Relaxed surfaces of Hf3Cu4Ge2 (P-62m)

Miller indices refer to the conventional cell with roughly a = 6.3 Å, c = 4.0 Å. A slab's termination, or an adsorbate's site, needn't be the most stable one. Unless it was free, the lattice is the bulk crystal's, which may come from another functional.

A (11-21) slab (20 Cu, 10 Ge and 15 Hf atoms), relaxed in r2SCAN with the first 15 atoms held:
45
Lattice="7.485 0 0 -0.5657 7.4636 0 0 0 26.211" pbc="T T F"
Cu 4.236 4.569 11.219
Cu 5.937 6.404 11.272
Ge 3.177 0.735 12.459
Ge 0.493 3.223 12.459
Hf 5.818 1.514 12.682
Hf 1.07 5.916 12.682
Cu 5.937 4.472 13.052
Cu 4.01 6.258 13.052
Hf 3.135 3.381 13.254
Cu 6.354 6.853 13.699
Cu 1.135 1.225 13.752
Ge 5.295 3.02 14.939
Ge 2.611 5.508 14.939
Hf 3.754 0.737 15.161
Hf 0.451 3.799 15.161
Ge 5.993 3.665 7.338
Ge 3.201 6.253 7.338
Hf 4.394 1.445 7.833
Hf 1.109 4.49 7.833
Cu 7.343 1.779 8.218
Cu 1.219 7.456 8.218
Hf 5.803 6.259 8.309
Cu 2.16 2.33 8.716
Cu 3.883 4.188 8.711
Ge 5.878 0.94 9.992
Ge 0.493 5.932 9.992
Hf 6.446 3.662 10.198
Hf 3.165 6.704 10.198
Cu 3.837 2.211 10.578
Cu 1.915 3.993 10.578
Hf 1.036 1.117 10.758
Cu 6.61 1.012 15.54
Cu 0.509 6.668 15.54
Hf 5.283 5.698 15.786
Cu 1.484 1.601 16.073
Cu 3.181 3.431 16.128
Hf 5.834 2.967 17.589
Hf 2.517 6.041 17.589
Ge 5.197 0.344 17.705
Ge -0.05 5.208 17.705
Cu 3.066 1.451 17.874
Cu 1.215 3.167 17.874
Hf 0.41 0.442 18.02
Cu 5.125 5.528 18.439
Cu 3.486 3.761 18.593

A (11-21) slab (40 Cu, 20 Ge and 30 Hf atoms), relaxed in r2SCAN with the first 28 atoms held:
90
Lattice="7.485 0 0 1.1315 14.9272 0 0 0 27.4507" pbc="T T F"
Cu 2.458 3.49 11.813
Cu 4.385 5.276 11.813
Cu 3.024 10.954 11.813
Cu 4.95 12.74 11.813
Hf 1.583 6.367 12.014
Hf 2.148 13.83 12.014
Cu 6.503 1.06 12.512
Cu 4.801 2.895 12.459
Cu 7.068 8.523 12.512
Cu 5.367 10.358 12.459
Ge 1.059 4.24 13.699
Ge 3.743 6.728 13.699
Ge 1.625 11.704 13.699
Ge 4.308 14.192 13.699
Hf 1.636 1.547 13.921
Hf 6.384 5.949 13.921
Hf 2.202 9.011 13.921
Hf 6.95 13.413 13.921
Cu 4.576 1.206 14.292
Cu 6.503 2.992 14.292
Cu 5.142 8.669 14.292
Cu 7.068 10.456 14.292
Hf 3.701 4.082 14.493
Hf 4.266 11.546 14.493
Cu 6.919 0.61 14.939
Cu 7.485 8.074 14.939
Cu 1.701 6.239 14.992
Cu 2.267 13.703 14.992
Cu 8.34 14.675 7.722
Cu 2.854 13.106 7.825
Ge 3.733 1.268 8.558
Ge 6.502 3.856 8.571
Ge 4.333 8.687 8.572
Ge 7.12 11.212 8.555
Hf 1.603 3.001 9.048
Hf 5.577 13.509 8.971
Hf 4.915 6.045 9.088
Hf 2.285 10.481 9.054
Cu 1.681 0.107 9.325
Cu 7.873 5.721 9.454
Cu 2.337 7.495 9.455
Hf 6.931 8.652 9.549
Cu 8.449 13.088 9.458
Hf 6.304 1.302 9.589
Cu 4.386 3.326 9.953
Cu 2.676 5.155 9.956
Cu 5.045 10.724 9.979
Cu 3.344 12.649 10.034
Ge 1.037 1.539 11.223
Ge 6.426 6.538 11.239
Ge 1.621 9.018 11.216
Ge 6.994 13.997 11.219
Hf 3.68 0.743 11.394
Hf 7.001 3.829 11.44
Hf 4.282 8.24 11.44
Hf 7.572 11.287 11.421
Ge 3.222 1.953 16.162
Ge 5.86 4.401 16.162
Ge 3.766 9.407 16.173
Ge 6.435 11.878 16.175
Hf 1.014 3.596 16.416
Hf 4.397 6.726 16.437
Hf 1.577 11.067 16.443
Hf 4.938 14.186 16.422
Cu 1.107 0.764 16.767
Cu 7.241 6.399 16.78
Cu 1.682 8.201 16.788
Cu 7.759 13.886 16.776
Hf 6.439 9.199 17.041
Hf 5.877 1.734 17.138
Cu 2.146 5.761 17.272
Cu 2.65 13.287 17.293
Cu 4.335 11.468 17.371
Cu 3.905 3.865 17.609
Hf 3.067 1.428 18.764
Hf 6.422 4.486 18.761
Hf 3.67 8.854 18.823
Hf 6.957 11.961 18.832
Ge 0.489 2.225 18.93
Ge 6.341 14.617 18.936
Ge 5.81 7.096 18.965
Ge 1.098 9.69 18.976
Cu 1.82 4.233 19.073
Cu 3.685 5.957 19.085
Cu 2.358 11.744 19.12
Cu 4.229 13.456 19.106
Hf 1.037 6.957 19.224
Hf 1.564 14.454 19.232
Cu 6.273 9.382 19.697
Cu 4.621 11.142 19.84

A (11-20) slab (16 Cu, 8 Ge and 12 Hf atoms), relaxed in r2SCAN with the first 13 atoms held:
36
Lattice="3.9815 0 0 0 10.9782 0 0 0 26.7826" pbc="T T F"
Hf 0 0 11.617
Ge 1.991 1.83 12.186
Cu 0 5.489 12.186
Ge 1.991 9.148 12.186
Cu 1.991 4.176 12.944
Cu 1.991 6.803 12.944
Cu 1.991 0 13.838
Hf 0 2.252 14.055
Hf 0 8.726 14.055
Hf 0 5.489 14.786
Cu 0 0 15.355
Ge 1.991 3.659 15.355
Ge 1.991 7.319 15.355
Cu 1.991 0 7.657
Hf 0 2.009 7.742
Hf 0 8.97 7.742
Ge 1.991 3.618 8.745
Hf 0 5.489 8.659
Ge 1.991 7.361 8.745
Cu 0 0 9.142
Cu 1.991 1.352 9.79
Cu 1.991 9.626 9.79
Cu 1.991 5.489 10.639
Hf 0 3.22 10.82
Hf 0 7.758 10.82
Cu 1.991 1.298 16.121
Cu 1.991 9.68 16.121
Cu 1.991 5.489 16.907
Hf 0 3.134 17.276
Hf 0 7.844 17.276
Hf 0 0 17.993
Cu 0 5.489 18.471
Ge 1.991 1.792 18.629
Ge 1.991 9.186 18.629
Cu 1.991 4.196 18.994
Cu 1.991 6.782 18.994

A (20-21) slab (40 Cu, 20 Ge and 30 Hf atoms), relaxed in r2SCAN:
90
Lattice="6.3383 0 0 0 19.3431 0 0 0 26.2985" pbc="T T F"
Cu 4.901 1.656 7.812
Ge 3.196 6.024 8.07
Ge 6.322 15.677 8.051
Hf 1.833 8.344 8.425
Hf 5.011 18.052 8.369
Cu 6.28 3.428 8.554
Cu 3.071 13.071 8.555
Cu 0.726 1.035 8.677
Hf 2.604 3.381 8.705
Hf 5.719 13.048 8.739
Ge 3.044 0.569 8.754
Cu 0.825 5.766 8.813
Ge 0.031 10.326 8.765
Cu 3.977 10.791 8.774
Cu 3.96 15.451 8.809
Hf 5.039 7.874 9.082
Hf 1.841 17.47 9.07
Cu 4.825 5.028 9.731
Cu 1.628 14.658 9.72
Hf 5.018 2.01 10.409
Hf 1.852 11.682 10.402
Ge 3.186 9.262 10.53
Ge 0.008 18.911 10.524
Cu 0.766 4.201 10.835
Cu 0.006 6.613 10.912
Hf 2.638 6.583 10.916
Cu 3.918 13.886 10.863
Hf 5.767 16.23 10.899
Cu 3.143 16.263 10.921
Cu 3.904 18.663 10.924
Cu 0.747 9.012 10.955
Hf 1.922 1.421 11.255
Ge 3.179 3.897 11.267
Hf 5.1 11.085 11.3
Ge 0.003 13.558 11.278
Cu 4.824 8.212 12.046
Cu 1.643 17.877 12.032
Ge 0.024 2.83 12.73
Hf 5.07 5.28 12.729
Ge 3.177 12.499 12.744
Hf 1.879 14.938 12.734
Cu 3.179 0.17 13.127
Hf 5.769 0.164 13.142
Cu 0.777 7.454 13.125
Cu 3.937 17.138 13.114
Cu 3.946 2.543 13.174
Cu 0.01 9.827 13.172
Hf 2.6 9.833 13.156
Cu 0.768 12.203 13.184
Hf 1.901 4.718 13.57
Ge 3.193 7.167 13.568
Hf 5.048 14.402 13.564
Ge 0.008 16.841 13.554
Cu 1.655 1.785 14.253
Cu 4.812 11.463 14.267
Ge 0.01 6.1 15.032
Hf 5.092 8.577 15.043
Ge 3.173 15.782 15.02
Hf 1.931 18.255 14.999
Cu 3.916 0.985 15.344
Cu 3.176 3.384 15.387
Hf 5.807 3.414 15.382
Cu 0.735 10.677 15.375
Hf 2.598 13.11 15.4
Cu 6.312 13.077 15.377
Cu 0.749 15.455 15.435
Cu 3.935 5.797 15.464
Ge 0.017 0.735 15.768
Ge 3.177 10.429 15.774
Hf 1.849 7.987 15.89
Hf 5.021 17.658 15.896
Cu 1.656 4.969 16.568
Cu 4.797 14.682 16.578
Hf 1.87 2.123 17.217
Hf 5.01 11.87 17.228
Cu 3.995 4.231 17.486
Ge 6.213 9.428 17.545
Cu 0.791 13.89 17.49
Cu 0.808 18.549 17.524
Ge 3.2 19.014 17.534
Hf 5.773 6.616 17.594
Cu 3.896 8.962 17.622
Hf 2.55 16.292 17.559
Cu 3.111 6.569 17.744
Cu 6.24 16.269 17.743
Hf 5.002 1.653 17.874
Hf 1.842 11.288 17.929
Ge 0.027 3.973 18.229
Ge 3.153 13.663 18.247
Cu 1.732 8.341 18.487

A (10-10) slab (12 Cu, 6 Ge and 9 Hf atoms), relaxed in r2SCAN with the first 12 atoms held:
27
Lattice="3.9815 0 0 0 6.3383 0 0 0 30.9512" pbc="T T F"
Cu 1.991 2.411 12.473
Ge 1.991 0 12.989
Hf 0 4.469 13.411
Hf 0 1.3 14.397
Ge 1.991 3.169 14.819
Cu 1.991 5.58 15.335
Cu 0 0 16.648
Cu 1.991 1.517 16.648
Hf 0 3.738 16.648
Cu 1.991 5.58 17.962
Ge 1.991 3.169 18.478
Hf 0 1.3 18.9
Ge 1.991 3.184 7.495
Hf 0 1.489 8.068
Hf 0 4.437 8.913
Ge 1.991 0.012 9.215
Cu 1.991 2.402 9.906
Cu 1.991 4.709 11.133
Hf 0 0.548 11.164
Cu 0 3.175 11.165
Hf 0 4.46 19.937
Ge 1.991 0.037 20.317
Cu 1.991 2.414 20.783
Cu 1.991 4.641 22.061
Hf 0 0.549 22.163
Cu 0 3.244 22.277
Cu 1.991 2.149 23.212

A (21-31) slab (24 Cu, 12 Ge and 18 Hf atoms), relaxed in r2SCAN with the first 22 atoms held:
54
Lattice="7.485 0 0 1.5521 10.0585 0 0 0 25.7326" pbc="T T F"
Cu 8.055 8.833 10.834
Cu 6.919 1.242 10.873
Ge 5.295 5.066 11.18
Hf 7.936 5.876 11.203
Hf 5.253 7.826 11.297
Hf 3.754 2.909 11.958
Cu 6.694 3.331 12.233
Cu 3.253 5.859 12.312
Ge 3.177 0.244 12.406
Cu 1.135 1.6 12.674
Cu 1.552 4.067 12.713
Ge 7.412 7.891 13.02
Hf 2.569 8.701 13.043
Hf 5.818 0.593 13.137
Hf 5.872 5.734 13.798
Cu 1.327 6.156 14.073
Ge 5.295 3.069 14.246
Cu 5.371 8.684 14.152
Cu 3.253 4.425 14.514
Cu 3.67 6.893 14.553
Ge 0.493 0.658 14.86
Hf 3.135 1.468 14.883
Ge 2.674 9.445 7.356
Hf 3.71 0.148 7.754
Hf 0.904 2.03 7.901
Hf 8.599 7.42 8.382
Ge 7.956 4.704 8.459
Cu 6.461 0.221 8.581
Cu 4.033 7.791 8.637
Cu 5.94 6.024 9.044
Cu 6.369 8.409 9.051
Ge 3.24 2.329 9.217
Hf 5.884 3.079 9.401
Hf 3.104 5.053 9.477
Hf 1.664 0.106 10.151
Cu 4.577 0.535 10.382
Cu 1.159 3.082 10.464
Ge 2.605 7.482 10.596
Hf 7.98 3.451 14.988
Hf 7.986 8.542 15.687
Cu 5.888 1.357 15.875
Cu 3.398 8.911 15.91
Ge 7.379 5.949 16.242
Cu 5.31 7.172 16.244
Cu 5.643 9.604 16.507
Hf 5.232 4.296 16.66
Hf 2.537 6.299 16.783
Ge 2.645 3.516 16.97
Hf 1.106 1.163 17.408
Cu 4.054 1.682 17.53
Cu 7.882 3.998 17.611
Cu 7.605 10.045 17.951
Ge 2.13 8.628 18.077
Cu 6.281 2.37 18.174
